Relaxed point defects in Cd2AgTlS4 (Pmn21)

Each is one defect in a periodic cell, named by the atoms that it adds and removes. Nearby atoms may have rearranged, and its site needn't be the most stable one. Unless it was free, the lattice is the bulk crystal's, which may come from another functional.

One Ag vacancy (Ag7Cd16S32Tl8), relaxed in r2SCAN+rVV10:
63
Lattice="8.3256 7.1452 -6.7698 8.3256 -7.1452 -6.7698 -8.3256 -7.1452 -6.7698" pbc="T T T"
S 6.213 -4.75 -17.779
S 10.439 -4.75 -17.779
Ag 4.158 -5.956 -16.907
Tl 8.326 -5.898 -16.948
S 4.162 -5.969 -14.371
S 8.326 -5.927 -14.384
S 2.059 -2.407 -14.386
S 6.265 -2.378 -14.413
S 10.386 -2.378 -14.413
S 1.929 -9.448 -14.328
Cd 2.079 -11.843 -13.573
Tl 4.079 -8.401 -13.569
Cd 2.025 -4.826 -13.564
Cd 6.233 -4.768 -13.537
Cd 10.418 -4.768 -13.537
Ag 0 -1.199 -13.528
Tl 4.16 -1.228 -13.541
Ag 8.326 -1.177 -13.544
Tl 12.491 -1.228 -13.541
S 0 -8.313 -11.177
S 4.16 -8.358 -11
S -2.09 -4.757 -11.008
S 2.09 -4.757 -11.008
S 6.225 -4.743 -10.99
S 10.426 -4.743 -10.99
S 0 -1.173 -10.989
S 4.176 -1.216 -10.984
S 8.326 -1.177 -11.023
S 12.476 -1.216 -10.984
S 6.246 2.367 -11.001
S 10.406 2.367 -11.001
Cd -2.013 -9.469 -10.204
Cd 2.013 -9.469 -10.204
Ag -4.152 -5.961 -10.16
Tl 0 -6.003 -10.203
Ag 4.152 -5.961 -10.16
Tl 8.326 -5.919 -10.146
Cd -2.079 -2.374 -10.145
Cd 2.079 -2.374 -10.145
Cd 6.271 -2.355 -10.075
Cd 10.381 -2.355 -10.075
Ag 4.167 1.189 -10.137
Tl 8.326 1.195 -10.058
S -4.178 -5.963 -7.614
S 4.178 -5.963 -7.614
S 0 -5.935 -7.637
S 8.326 -5.942 -7.594
S -2.082 -2.376 -7.601
S 2.082 -2.376 -7.601
S 6.397 -2.303 -7.559
S 8.326 1.039 -7.551
S 4.164 1.177 -7.602
S 6.266 4.738 -7.617
Cd -2.085 -4.783 -6.776
Cd 2.085 -4.783 -6.776
Cd 6.246 -4.698 -6.803
Tl 4.246 -1.255 -6.8
Ag 0 -1.18 -6.771
Cd 6.301 2.319 -6.794
S 0 -1.179 -4.228
S 4.165 -1.213 -4.23
Cd -2.086 -2.381 -3.397
Cd 2.086 -2.381 -3.397
